Relaxed structures from a DFT study of W on Si's site in SiC (P63mc)

They can include metastable forms and reference structures, such as a clean host or a free molecule. Learned potentials proposed many of the starting structures, and made any amorphous part.

A periodic cell (C48Si47W, charge -1, atomic moments summing to 2.1 μB), relaxed in r2SCAN:
96
Lattice="0 0 10.0772 9.2335 5.3309 0 0 10.6619 0" pbc="T T T"
Si 4.621 2.67 0
Si 0.002 5.324 0.002
Si 3.084 5.332 0
Si 6.161 5.333 0.001
Si 3.073 10.666 0.002
C 7.548 8.062 1.828
C 9.216 15.834 1.829
C 1.669 2.741 1.852
C -0.001 5.321 1.893
C 3.096 5.35 1.883
C 6.156 5.331 1.893
C 1.542 7.968 1.883
C 4.583 8.008 1.883
C 3.069 10.666 1.892
C 6.133 10.68 1.883
C 4.642 13.333 1.883
C 7.689 13.293 1.883
Si 3.106 1.793 2.523
Si 4.615 4.441 2.516
Si 1.567 4.459 2.523
Si 3.075 7.107 2.512
Si 6.11 7.118 2.51
W 9.22 7.101 2.503
Si 1.539 9.737 2.517
Si 4.606 9.775 2.515
Si 7.662 9.792 2.517
Si 6.154 12.436 2.512
Si 9.23 12.429 2.515
Si 7.68 15.061 2.511
C 3.082 1.779 4.418
C 1.543 4.444 4.419
C 4.614 4.441 4.411
C 0 7.104 4.411
C 3.079 7.108 4.408
C 6.154 7.108 4.411
C 1.538 9.768 4.413
C 4.614 9.775 4.411
C 7.69 9.774 4.413
C 6.157 12.439 4.408
C 7.694 15.102 4.411
C 0.012 1.783 4.589
Si 0.001 5.327 5.036
Si 3.081 5.333 5.037
Si 6.155 5.33 5.033
Si 1.541 7.992 5.033
Si 4.616 7.997 5.033
Si 3.075 10.664 5.036
Si 6.154 10.664 5.033
Si 4.621 13.328 5.037
Si 7.696 13.326 5.033
Si 1.548 2.67 5.069
Si 7.694 8.002 5.063
Si 0.005 10.658 5.063
C 0.001 5.331 6.922
C 3.084 5.336 6.923
C 6.154 5.33 6.919
C 1.542 7.991 6.92
C 4.614 7.998 6.92
C 7.681 8.005 6.948
C 0.002 10.645 6.948
C 3.078 10.662 6.922
C 6.152 10.666 6.92
C 4.624 13.33 6.923
C 7.695 13.323 6.921
C 1.561 2.678 6.955
Si 1.544 0.891 7.563
Si 0.005 3.556 7.563
Si 3.095 3.563 7.566
Si 1.542 6.215 7.557
Si 4.621 6.224 7.557
Si 7.692 6.217 7.557
Si 0.004 8.87 7.559
Si 3.076 8.886 7.556
Si 6.145 8.894 7.559
Si 7.696 11.547 7.556
Si 4.615 11.554 7.557
Si 6.162 14.216 7.557
C 0.001 3.561 9.449
C 3.096 3.564 9.444
C 7.686 6.214 9.438
C 0.006 8.87 9.435
C 6.145 8.897 9.435
C 1.545 11.548 9.45
C 1.543 6.215 9.451
C 4.623 6.226 9.452
C 3.074 8.888 9.45
C 7.696 11.545 9.451
C 4.615 11.556 9.451
C 6.165 14.217 9.452
Si 1.54 2.667 10.074
Si 9.226 5.333 10.065
Si 1.537 7.991 10.073
Si 4.616 8.004 10.074
Si 7.692 7.989 10.064
Si 6.15 10.663 10.074
Si 7.701 13.323 10.074

A periodic cell (C48Si47W, charge +1, atomic moments summing to 0.8 μB), relaxed in r2SCAN:
96
Lattice="0 0 10.0772 9.2335 5.3309 0 0 10.6619 0" pbc="T T T"
C 1.613 2.704 1.83
C 4.626 2.673 1.883
C 0.002 5.334 1.888
C 3.088 5.333 1.883
C 6.157 5.331 1.887
C 1.548 7.976 1.884
C 4.603 8.001 1.886
C 7.618 8.057 1.867
C 0.019 10.57 1.861
C 3.083 10.661 1.887
C 6.144 10.681 1.884
C 7.695 13.315 1.886
W 0.004 1.78 2.534
Si 4.615 4.441 2.521
Si 1.548 4.477 2.526
Si 0.002 7.109 2.522
Si 3.079 7.104 2.522
Si 6.115 7.1 2.522
Si 1.577 9.732 2.53
Si 4.618 9.774 2.522
Si 7.677 9.826 2.529
Si 3.116 12.429 2.526
Si 6.154 12.444 2.522
Si 7.67 15.077 2.522
C 3.075 1.777 4.414
C 1.538 4.442 4.413
C 4.614 4.441 4.412
C 3.074 7.105 4.412
C 6.141 7.107 4.413
C 1.537 9.767 4.419
C 4.614 9.773 4.413
C 7.687 9.777 4.419
C 6.151 12.438 4.412
C 9.231 12.437 4.413
C 7.687 15.094 4.412
C 9.217 7.101 4.516
Si 4.62 2.668 5.041
Si 3.082 5.333 5.04
Si 6.15 5.328 5.041
Si 1.538 7.987 5.043
Si 4.605 7.998 5.041
Si 3.078 10.659 5.042
Si 6.147 10.666 5.043
Si 9.231 10.664 5.042
Si 7.691 13.316 5.041
Si 1.562 2.681 5.059
Si 7.648 8.01 5.065
Si 9.22 15.948 5.064
C 1.547 2.669 6.938
C 0.001 5.332 6.925
C 3.08 5.334 6.923
C 6.155 5.33 6.925
C 1.541 7.992 6.927
C 4.615 7.997 6.926
C 7.688 8 6.94
C 0 10.653 6.94
C 3.08 10.661 6.925
C 6.154 10.665 6.927
C 4.621 13.327 6.923
C 7.694 13.324 6.926
Si 3.092 3.561 7.55
Si 0.001 3.561 7.551
Si 1.542 6.218 7.557
Si 4.618 6.221 7.556
Si 7.69 6.216 7.553
Si 0.003 8.87 7.556
Si 3.078 8.884 7.558
Si 6.146 8.893 7.557
Si 1.546 11.546 7.551
Si 7.695 11.549 7.558
Si 4.617 11.552 7.557
Si 6.159 14.215 7.556
C -0.001 3.557 9.446
C 3.095 3.563 9.436
C 0.004 8.871 9.447
C 6.147 8.893 9.45
C 1.542 11.547 9.444
C 1.542 6.216 9.451
C 4.621 6.223 9.452
C 7.694 6.219 9.452
C 3.078 8.886 9.452
C 7.696 11.549 9.452
C 4.616 11.553 9.451
C 6.161 14.217 9.451
Si 1.554 2.674 10.015
Si 7.684 8.001 10.038
Si 0 10.649 10.034
Si 0 5.334 10.074
Si 3.082 5.334 10.07
Si 6.153 5.329 10.074
Si 1.544 7.99 10.073
Si 4.612 7.997 10.074
Si 3.081 10.66 10.073
Si 6.154 10.669 10.074
Si 4.622 13.329 10.07
Si 7.694 13.323 10.074

A periodic cell (C92Si91W, charge +2), relaxed in r2SCAN:
184
Lattice="1.5389 7.9964 10.0772 10.7724 7.9964 0 -9.2335 10.6619 0" pbc="T T T"
Si -1.552 2.731 0.014
Si 1.552 2.73 0.015
Si -3.08 5.344 0.001
Si 0 5.35 0.001
Si 3.08 5.344 0.001
Si 6.142 5.324 0
Si -4.602 7.989 0.001
Si -1.536 7.997 0
Si 4.602 7.996 0.001
Si 7.632 7.976 0.014
Si -6.092 10.64 0.015
Si -3.064 10.656 0.001
Si 0.003 10.659 -0.001
Si 6.148 10.665 0.001
Si -4.61 13.33 0.002
Si -1.547 13.316 0.001
Si 1.539 13.317 0.001
Si 4.625 13.316 0
Si -0.049 15.949 0.015
Si 3.127 15.949 0.014
C 1.544 2.672 1.89
C -0.001 5.334 1.889
C 3.08 5.334 1.888
C -4.615 7.996 1.887
C -1.539 7.996 1.888
C 1.538 7.997 1.888
C 4.613 7.997 1.888
C 7.688 7.996 1.889
C -6.147 10.662 1.89
C -3.073 10.662 1.887
C 0.001 10.661 1.888
C 3.076 10.661 1.887
C 6.153 10.661 1.886
C 9.229 10.668 1.889
C -4.615 13.327 1.887
C -1.539 13.324 1.886
C 1.539 13.325 1.886
C 4.617 13.324 1.886
C 7.691 13.329 1.887
C -3.079 15.991 1.887
C -0.003 15.985 1.889
C 3.082 15.985 1.889
C 1.539 18.657 1.911
Si -1.544 4.458 2.523
Si 1.542 4.458 2.523
Si -3.076 7.108 2.519
Si 0 7.113 2.517
Si 3.075 7.111 2.519
Si 6.141 7.103 2.523
Si -4.601 9.768 2.526
Si -1.536 9.772 2.518
Si 1.538 9.773 2.517
Si 4.613 9.774 2.518
Si 7.684 9.779 2.523
Si 10.772 9.826 2.536
Si -6.146 12.444 2.524
Si -3.076 12.436 2.521
Si 0 12.435 2.518
Si 3.078 12.435 2.518
Si 6.154 12.438 2.521
Si -4.617 15.104 2.519
Si -1.55 15.092 2.525
Si 1.54 15.093 2.523
Si 4.629 15.093 2.524
Si -0.045 17.743 2.536
Si 3.124 17.743 2.536
C 1.539 4.443 4.414
C -0.002 7.107 4.416
C 3.077 7.108 4.417
C -4.616 9.773 4.415
C -1.539 9.773 4.413
C 1.538 9.774 4.416
C 4.616 9.773 4.412
C 7.694 9.773 4.412
C -6.156 12.439 4.413
C -3.078 12.438 4.413
C 0.001 12.441 4.412
C 3.077 12.441 4.412
C 6.154 12.437 4.413
C 9.23 12.438 4.413
C -4.614 15.103 4.411
C -1.538 15.103 4.414
C 1.539 15.105 4.412
C 4.617 15.104 4.413
C 7.691 15.103 4.412
C -3.076 17.768 4.413
C 0 17.769 4.413
C 3.079 17.77 4.413
C 1.539 20.436 4.413
Si -0.004 5.328 5.028
Si -1.545 7.996 5.026
Si 1.537 7.997 5.024
Si 4.62 7.997 5.027
Si -3.077 10.663 5.037
Si -0.003 10.666 5.026
Si 3.078 10.666 5.025
Si 6.154 10.663 5.036
Si 9.227 10.664 5.039
Si -4.614 13.326 5.036
Si -1.54 13.326 5.036
Si 1.539 13.327 5.036
Si 4.617 13.327 5.036
Si 7.69 13.327 5.036
Si -6.15 15.989 5.027
Si -3.076 15.99 5.037
Si 0 15.986 5.041
Si 3.079 15.987 5.04
Si 6.155 15.993 5.038
Si -1.543 18.661 5.039
Si 1.54 18.658 5.04
Si 4.623 18.661 5.041
Si 3.083 21.326 5.04
C 1.539 7.998 6.945
C -3.078 10.662 6.926
C -0.001 10.672 6.922
C 3.079 10.671 6.921
C 6.156 10.661 6.926
C -4.615 13.325 6.924
C -1.539 13.329 6.924
C 1.54 13.33 6.924
C 4.617 13.329 6.924
C 7.693 13.327 6.925
C 10.765 13.323 6.922
C -6.148 15.988 6.922
C -3.076 15.991 6.924
C 0.001 15.992 6.925
C 3.076 15.993 6.924
C 6.153 15.993 6.925
C 9.225 15.99 6.922
C -4.608 18.655 6.922
C -1.536 18.656 6.924
C 1.54 18.657 6.922
C 4.616 18.657 6.925
C -0.001 21.321 6.924
C 3.078 21.323 6.926
Si -0.025 8.9 7.5
Si 3.103 8.9 7.5
Si -7.694 16.854 7.5
Si 7.694 11.55 7.554
Si -1.546 11.558 7.552
Si 1.539 11.56 7.551
Si 4.623 11.558 7.552
Si -3.078 14.214 7.555
Si -0.001 14.217 7.557
Si 3.079 14.218 7.557
Si 6.154 14.218 7.555
Si 9.225 14.213 7.551
Si -4.608 16.877 7.551
Si -1.537 16.879 7.557
Si 1.539 16.881 7.557
Si 4.614 16.881 7.556
Si 7.684 16.884 7.552
Si -3.068 19.548 7.553
Si 0.002 19.544 7.555
Si 3.078 19.544 7.555
Si 6.155 19.545 7.555
Si 1.536 22.203 7.552
Si 4.621 22.203 7.552
C 3.156 8.93 9.426
C -1.55 11.561 9.449
C 1.54 11.559 9.45
C 4.627 11.561 9.449
C -3.08 14.215 9.449
C 6.155 14.219 9.45
C 9.228 14.213 9.449
C -4.61 16.878 9.449
C 4.612 16.882 9.45
C 7.68 16.884 9.449
C 10.695 16.927 9.427
C 0.004 19.544 9.449
C 3.078 19.545 9.449
C 6.154 19.543 9.449
C -1.538 22.21 9.449
C 1.535 22.197 9.448
C 4.621 22.197 9.448
C 3.078 24.788 9.426
C -0.001 14.218 9.451
C 3.079 14.219 9.452
C -1.536 16.88 9.451
C 1.538 16.882 9.451
C -3.061 19.549 9.45
W 1.539 7.998 10.023
Si 3.075 15.996 10.076
Si 4.614 18.656 10.076

A periodic cell (C92Si91W, atomic moments summing to 1.7 μB), relaxed in r2SCAN:
184
Lattice="1.5389 7.9964 10.0772 10.7724 7.9964 0 -9.2335 10.6619 0" pbc="T T T"
Si -1.565 2.704 0.007
Si 1.566 2.705 0.008
Si -3.085 5.346 0.004
Si -0.001 5.334 0.005
Si 3.085 5.346 0.006
Si 6.153 5.331 0.002
Si -4.618 7.997 0.004
Si -1.54 7.996 0.005
Si 1.533 7.997 0.005
Si 4.601 8 0.005
Si 7.649 7.999 0.007
Si -6.108 10.667 0.01
Si -3.062 10.656 0.005
Si 0.004 10.658 0.005
Si 3.078 10.659 0.003
Si 6.154 10.663 0.002
Si -4.611 13.329 0.003
Si -1.547 13.311 0.004
Si 1.539 13.319 0.001
Si 4.626 13.313 0.004
Si -0.021 15.948 0.008
Si 3.098 15.95 0.008
C 1.542 2.669 1.894
C 0 5.331 1.895
C 3.079 5.334 1.895
C -4.617 7.996 1.893
C -1.539 7.996 1.894
C 1.537 7.996 1.895
C 4.612 7.997 1.894
C 7.69 7.995 1.893
C -6.149 10.661 1.896
C -3.074 10.66 1.893
C 0.002 10.66 1.895
C 3.078 10.661 1.893
C 6.158 10.662 1.89
C 9.231 10.666 1.894
C -4.616 13.326 1.891
C -1.541 13.323 1.892
C 1.539 13.326 1.889
C 4.62 13.324 1.892
C 7.693 13.331 1.892
C -3.079 15.992 1.89
C -0.003 15.986 1.895
C 3.08 15.987 1.895
C 1.54 18.657 1.968
Si -1.542 4.445 2.525
Si 1.54 4.444 2.526
Si -3.08 7.108 2.524
Si 0.001 7.108 2.527
Si 3.075 7.11 2.528
Si 6.153 7.106 2.523
Si -4.612 9.772 2.527
Si -1.538 9.773 2.525
Si 1.54 9.771 2.526
Si 4.618 9.774 2.522
Si 7.694 9.772 2.524
Si 10.773 9.782 2.536
Si -6.154 12.439 2.525
Si -3.078 12.436 2.524
Si 0 12.439 2.521
Si 3.078 12.439 2.521
Si 6.157 12.438 2.524
Si -4.615 15.103 2.522
Si -1.542 15.1 2.525
Si 1.539 15.101 2.524
Si 4.619 15.1 2.526
Si -0.008 17.764 2.535
Si 3.087 17.764 2.536
C 1.539 4.442 4.418
C 0 7.108 4.425
C 3.076 7.109 4.426
C -4.615 9.773 4.42
C -1.539 9.773 4.417
C 1.539 9.772 4.424
C 4.618 9.774 4.415
C 7.694 9.771 4.419
C -6.157 12.437 4.42
C -3.078 12.437 4.418
C -0.001 12.442 4.413
C 3.077 12.442 4.413
C 6.155 12.438 4.419
C 9.229 12.438 4.416
C -4.616 15.101 4.414
C -1.541 15.103 4.418
C 1.538 15.105 4.419
C 4.617 15.103 4.418
C 7.691 15.104 4.415
C -3.078 17.768 4.414
C -0.008 17.764 4.43
C 3.086 17.764 4.431
C 1.538 20.443 4.431
Si -0.005 5.326 5.037
Si -1.545 7.995 5.036
Si 4.621 7.996 5.036
Si -3.077 10.661 5.043
Si -0.001 10.668 5.035
Si 3.08 10.668 5.035
Si 6.156 10.661 5.043
Si 9.231 10.662 5.046
Si -4.617 13.325 5.041
Si -1.54 13.328 5.04
Si 1.538 13.329 5.04
Si 4.616 13.328 5.041
Si 7.693 13.328 5.042
Si -6.152 15.989 5.037
Si -3.079 15.992 5.04
Si -0.003 15.99 5.046
Si 3.078 15.99 5.047
Si 6.153 15.992 5.042
Si -1.541 18.655 5.045
Si 1.539 18.657 5.04
Si 4.619 18.657 5.048
Si 3.078 21.325 5.048
Si 1.538 7.996 5.059
C -3.077 10.661 6.932
C -0.003 10.676 6.917
C 3.082 10.676 6.917
C 6.156 10.662 6.932
C -4.612 13.324 6.929
C -1.539 13.332 6.928
C 1.538 13.328 6.93
C 4.617 13.332 6.928
C 7.693 13.328 6.931
C 10.762 13.316 6.917
C -6.144 15.982 6.918
C -3.078 15.993 6.929
C 0 15.991 6.933
C 3.076 15.991 6.934
C 6.15 15.993 6.929
C 9.219 15.989 6.917
C -4.603 18.655 6.917
C -1.536 18.655 6.932
C 1.54 18.656 6.931
C 4.618 18.657 6.935
C -0.005 21.32 6.932
C 3.079 21.322 6.936
C 1.539 7.996 6.98
Si -0.04 8.908 7.54
Si 3.118 8.908 7.541
Si -7.694 16.834 7.541
Si -1.542 11.559 7.561
Si 1.539 11.552 7.557
Si 4.621 11.559 7.561
Si 7.694 11.55 7.563
Si -3.078 14.218 7.561
Si 0 14.217 7.563
Si 3.077 14.216 7.564
Si 6.154 14.219 7.562
Si 9.233 14.215 7.558
Si -4.616 16.882 7.558
Si -1.538 16.879 7.563
Si 1.538 16.88 7.564
Si 4.613 16.88 7.564
Si 7.685 16.88 7.561
Si -3.069 19.546 7.563
Si 0.001 19.543 7.563
Si 3.078 19.543 7.564
Si 6.157 19.545 7.564
Si 1.533 22.204 7.562
Si 4.623 22.204 7.563
C 3.227 8.972 9.405
C 10.624 16.968 9.403
C 3.077 24.704 9.405
C -1.556 11.58 9.455
C 1.539 11.552 9.455
C 4.636 11.58 9.456
C -3.082 14.222 9.456
C 0 14.218 9.458
C 3.077 14.217 9.459
C 6.158 14.225 9.457
C 9.234 14.215 9.454
C -4.618 16.884 9.455
C -1.54 16.877 9.458
C 1.536 16.88 9.459
C 4.605 16.88 9.459
C 7.662 16.883 9.456
C -3.042 19.547 9.457
C 0.007 19.536 9.458
C 3.08 19.54 9.458
C 6.158 19.54 9.457
C -1.537 22.212 9.457
C 1.523 22.18 9.456
C 4.633 22.181 9.456
W 1.539 7.995 9.976

A periodic cell (C92Si91W, charge -1, atomic moments summing to 2.1 μB), relaxed in r2SCAN:
184
Lattice="1.5389 7.9964 10.0772 10.7724 7.9964 0 -9.2335 10.6619 0" pbc="T T T"
Si -1.563 2.704 0.002
Si 1.569 2.696 0.005
Si -3.085 5.346 0.004
Si 0.002 5.331 0.006
Si 3.089 5.347 0.005
Si -4.62 8 0.002
Si -1.54 7.997 0.003
Si 1.533 7.997 0.005
Si 4.606 8.001 0.005
Si 7.683 7.991 0.01
Si -6.12 10.669 0.008
Si -3.061 10.657 0.004
Si 0.006 10.661 0.004
Si 3.08 10.66 0.003
Si 6.158 10.656 0
Si -4.61 13.328 0.001
Si -1.543 13.315 0.003
Si 1.537 13.327 0
Si 4.625 13.313 0.004
Si -0.008 15.989 0.007
Si 3.097 15.963 0
C 1.548 2.676 1.894
C 0.003 5.333 1.895
C 3.084 5.338 1.895
C -4.616 7.997 1.892
C -1.537 7.996 1.894
C 1.538 7.996 1.895
C 4.613 7.998 1.894
C 7.685 8.004 1.896
C -6.138 10.665 1.896
C -3.07 10.66 1.893
C 0.004 10.66 1.895
C 3.08 10.661 1.893
C 6.16 10.665 1.889
C 9.235 10.669 1.893
C -4.614 13.328 1.891
C -1.54 13.323 1.891
C 1.542 13.327 1.889
C 4.621 13.324 1.892
C 7.695 13.333 1.891
C -3.073 15.995 1.888
C 0.003 15.985 1.896
C 3.082 15.993 1.893
C 1.556 18.675 2.003
Si -1.54 4.445 2.521
Si 1.546 4.445 2.522
Si -3.08 7.109 2.522
Si 0.002 7.108 2.527
Si 3.079 7.111 2.527
Si 6.159 7.113 2.521
Si -4.611 9.776 2.523
Si -1.537 9.774 2.524
Si 1.542 9.771 2.526
Si 4.624 9.774 2.521
Si 7.697 9.771 2.523
Si 10.783 9.786 2.544
Si -6.153 12.439 2.524
Si -3.076 12.438 2.521
Si 0.002 12.443 2.518
Si 3.079 12.44 2.518
Si 6.158 12.439 2.521
Si -4.609 15.105 2.518
Si -1.532 15.103 2.521
Si 1.539 15.106 2.521
Si 4.617 15.103 2.522
Si 0.004 17.776 2.498
Si 3.092 17.778 2.533
C 1.542 4.444 4.416
C 0.002 7.109 4.424
C 3.077 7.11 4.425
C -4.611 9.773 4.419
C -1.535 9.773 4.416
C 1.542 9.772 4.424
C 4.621 9.774 4.415
C 7.698 9.771 4.42
C -6.156 12.438 4.421
C -3.076 12.436 4.417
C 0.002 12.443 4.412
C 3.079 12.441 4.413
C 6.157 12.437 4.417
C 9.231 12.439 4.414
C -4.612 15.101 4.411
C -1.538 15.103 4.417
C 1.542 15.106 4.419
C 4.619 15.103 4.418
C 7.693 15.104 4.414
C -3.077 17.767 4.414
C -0.007 17.763 4.421
C 3.092 17.762 4.433
C 1.541 20.448 4.439
Si -0.003 5.326 5.036
Si -1.543 7.995 5.037
Si 4.624 7.995 5.037
Si -3.075 10.661 5.043
Si 0.002 10.669 5.035
Si 3.083 10.666 5.038
Si 6.16 10.659 5.042
Si 9.233 10.663 5.049
Si -4.615 13.325 5.04
Si -1.538 13.33 5.038
Si 1.541 13.331 5.039
Si 4.619 13.328 5.039
Si 7.694 13.327 5.039
Si -6.149 15.988 5.034
Si -3.075 15.992 5.038
Si 0 15.996 5.041
Si 3.081 15.992 5.046
Si 6.155 15.993 5.041
Si -1.535 18.652 5.041
Si 1.538 18.655 5.034
Si 4.621 18.656 5.048
Si 1.54 7.996 5.064
Si 3.079 21.327 5.052
C -3.074 10.661 6.932
C -0.001 10.679 6.913
C 3.082 10.675 6.917
C 6.156 10.661 6.931
C -4.61 13.324 6.929
C -1.537 13.333 6.927
C 1.541 13.329 6.93
C 4.617 13.332 6.927
C 7.692 13.327 6.926
C 10.763 13.317 6.913
C -6.139 15.981 6.912
C -3.075 15.993 6.927
C 0.002 15.992 6.933
C 3.078 15.991 6.935
C 6.151 15.993 6.928
C 9.219 15.989 6.914
C -4.601 18.654 6.917
C -1.534 18.656 6.932
C 1.542 18.656 6.93
C 4.621 18.658 6.936
C -0.004 21.321 6.935
C 3.081 21.325 6.94
C 1.54 7.997 6.979
Si -0.04 8.909 7.545
Si -7.691 16.833 7.542
Si 3.118 8.905 7.557
Si -1.54 11.559 7.561
Si 1.542 11.55 7.559
Si 4.621 11.558 7.564
Si 7.694 11.55 7.565
Si -3.076 14.219 7.562
Si 0.003 14.218 7.564
Si 3.079 14.217 7.565
Si 6.156 14.219 7.562
Si 9.234 14.215 7.557
Si -4.614 16.882 7.558
Si -1.537 16.88 7.563
Si 1.539 16.881 7.564
Si 4.615 16.88 7.566
Si 7.687 16.879 7.57
Si -3.069 19.544 7.567
Si 0.003 19.543 7.564
Si 3.08 19.545 7.565
Si 6.159 19.544 7.565
Si 1.534 22.208 7.572
Si 4.625 22.207 7.566
C 3.241 8.977 9.406
C 9.226 14.213 9.444
C 10.604 16.984 9.392
C 3.085 24.69 9.388
C -1.556 11.585 9.454
C 1.543 11.555 9.455
C 4.637 11.585 9.455
C -3.081 14.222 9.456
C 0.001 14.218 9.459
C 3.079 14.219 9.46
C 6.158 14.227 9.456
C -4.611 16.885 9.452
C -1.538 16.877 9.459
C 1.536 16.881 9.46
C 4.604 16.88 9.46
C 7.662 16.878 9.46
C -3.038 19.546 9.46
C 0.009 19.535 9.458
C 3.081 19.542 9.46
C 6.16 19.539 9.458
C -1.536 22.213 9.457
C 1.521 22.188 9.463
C 4.637 22.182 9.458
W 1.516 7.99 10.009
Si 7.697 13.331 10.075

A periodic cell (C92Si91W, charge +1, atomic moments summing to 0.9 μB), relaxed in r2SCAN:
184
Lattice="1.5389 7.9964 10.0772 10.7724 7.9964 0 -9.2335 10.6619 0" pbc="T T T"
Si -1.559 2.734 0.012
Si 1.558 2.709 0.005
Si 0.003 5.344 0.001
Si 3.081 5.344 0.001
Si 6.149 5.329 0.002
Si -3.08 5.35 0.003
Si -4.606 7.997 0.002
Si -1.535 8.001 0.001
Si 1.538 8.001 0
Si 4.605 7.998 0.003
Si 7.648 7.991 0.009
Si -6.111 10.658 0.007
Si -3.065 10.658 0.001
Si 0.004 10.661 0
Si 3.08 10.661 -0.001
Si 6.154 10.668 0.002
Si -4.611 13.33 0.001
Si -1.545 13.316 0.003
Si 1.543 13.317 0.001
Si 4.631 13.315 0.003
Si 3.126 15.941 0.013
Si -0.029 15.952 0.01
C 1.541 2.665 1.886
C 0.002 5.335 1.89
C 3.077 5.333 1.89
C -4.613 7.998 1.89
C -1.536 8 1.89
C 1.539 7.999 1.89
C 4.613 7.997 1.89
C 7.687 7.995 1.889
C -6.154 10.663 1.888
C -3.076 10.661 1.889
C 0.002 10.663 1.889
C 3.08 10.663 1.888
C 6.159 10.663 1.889
C 9.232 10.67 1.893
C -4.618 13.327 1.888
C -1.541 13.323 1.889
C 1.541 13.326 1.887
C 4.623 13.325 1.89
C 7.697 13.333 1.891
C -3.081 15.991 1.888
C -0.005 15.983 1.891
C 3.085 15.985 1.893
C 1.516 18.641 1.943
Si 1.54 4.448 2.522
Si -1.538 4.454 2.526
Si -3.073 7.112 2.523
Si 0.002 7.113 2.521
Si 3.075 7.11 2.52
Si 6.145 7.104 2.521
Si -4.609 9.772 2.524
Si -1.536 9.776 2.519
Si 1.541 9.775 2.518
Si 4.618 9.776 2.518
Si 7.691 9.776 2.524
Si 10.773 9.796 2.531
Si -6.152 12.44 2.523
Si -3.078 12.436 2.521
Si 0 12.438 2.519
Si 3.081 12.44 2.518
Si 6.161 12.44 2.523
Si -4.619 15.103 2.521
Si -1.547 15.095 2.524
Si 1.54 15.097 2.524
Si 4.628 15.098 2.526
Si -0.035 17.747 2.546
Si 3.099 17.756 2.532
C 1.539 4.441 4.414
C 0.002 7.11 4.419
C 3.076 7.109 4.418
C -4.616 9.774 4.415
C -1.539 9.775 4.414
C 1.54 9.774 4.418
C 4.619 9.776 4.411
C 7.695 9.772 4.415
C -6.156 12.438 4.414
C -3.078 12.438 4.414
C 0 12.441 4.412
C 3.08 12.443 4.41
C 6.159 12.44 4.416
C 9.233 12.442 4.416
C -4.617 15.103 4.414
C -1.542 15.102 4.415
C 1.538 15.104 4.415
C 4.62 15.104 4.416
C 7.695 15.107 4.416
C -3.079 17.769 4.411
C -0.01 17.762 4.428
C 3.079 17.766 4.418
C 1.537 20.436 4.417
Si -0.001 5.331 5.033
Si -1.541 7.999 5.032
Si 1.539 7.999 5.039
Si 4.621 7.997 5.027
Si -3.077 10.663 5.039
Si -0.001 10.667 5.031
Si 3.08 10.669 5.027
Si 6.156 10.664 5.038
Si 9.23 10.664 5.04
Si -4.615 13.326 5.039
Si -1.54 13.326 5.038
Si 1.54 13.327 5.037
Si 4.619 13.328 5.039
Si 7.694 13.331 5.04
Si -6.153 15.991 5.033
Si -3.079 15.992 5.037
Si -0.003 15.985 5.045
Si 3.079 15.987 5.041
Si 6.156 15.994 5.04
Si -1.544 18.658 5.043
Si 1.536 18.654 5.038
Si 4.619 18.659 5.042
Si 3.08 21.324 5.041
C -3.077 10.663 6.929
C -0.003 10.673 6.922
C 3.084 10.678 6.912
C 6.16 10.665 6.928
C -4.613 13.326 6.927
C -1.539 13.332 6.926
C 1.54 13.329 6.926
C 4.62 13.333 6.926
C 7.697 13.331 6.929
C 10.769 13.322 6.923
C -6.147 15.985 6.924
C -3.076 15.995 6.925
C 0.001 15.992 6.929
C 3.079 15.993 6.927
C 6.155 15.994 6.927
C 9.227 15.993 6.923
C -4.601 18.656 6.912
C -1.536 18.658 6.928
C 1.539 18.657 6.924
C 4.618 18.658 6.927
C 0 21.323 6.926
C 3.079 21.322 6.929
C 1.542 7.998 6.962
Si -0.028 8.905 7.524
Si 3.117 8.908 7.508
Si -7.691 16.848 7.526
Si -1.545 11.561 7.558
Si 1.542 11.557 7.551
Si 4.625 11.56 7.553
Si 7.697 11.553 7.559
Si -3.076 14.219 7.558
Si 0.001 14.218 7.559
Si 3.079 14.218 7.558
Si 6.157 14.219 7.559
Si 9.234 14.216 7.553
Si -4.61 16.882 7.552
Si -1.536 16.881 7.558
Si 1.54 16.88 7.558
Si 4.615 16.882 7.559
Si 7.686 16.885 7.557
Si 0.003 19.545 7.558
Si 3.078 19.543 7.558
Si 6.156 19.546 7.559
Si -3.067 19.55 7.555
Si 1.538 22.204 7.557
Si 4.623 22.201 7.559
C 3.176 8.944 9.39
C 4.629 11.568 9.45
C 10.67 16.972 9.425
C 3.102 24.743 9.429
C -1.554 11.58 9.453
C 1.543 11.56 9.45
C -3.077 14.223 9.453
C 0.002 14.221 9.454
C 3.079 14.222 9.453
C 6.158 14.222 9.454
C 9.238 14.218 9.451
C -4.609 16.883 9.451
C -1.536 16.881 9.453
C 1.541 16.883 9.453
C 4.614 16.883 9.453
C 7.679 16.886 9.454
C -3.059 19.549 9.451
C 0.004 19.544 9.452
C 3.081 19.543 9.452
C 6.16 19.543 9.454
C -1.536 22.213 9.454
C 1.534 22.192 9.453
C 4.633 22.184 9.453
W 1.525 7.989 10.005
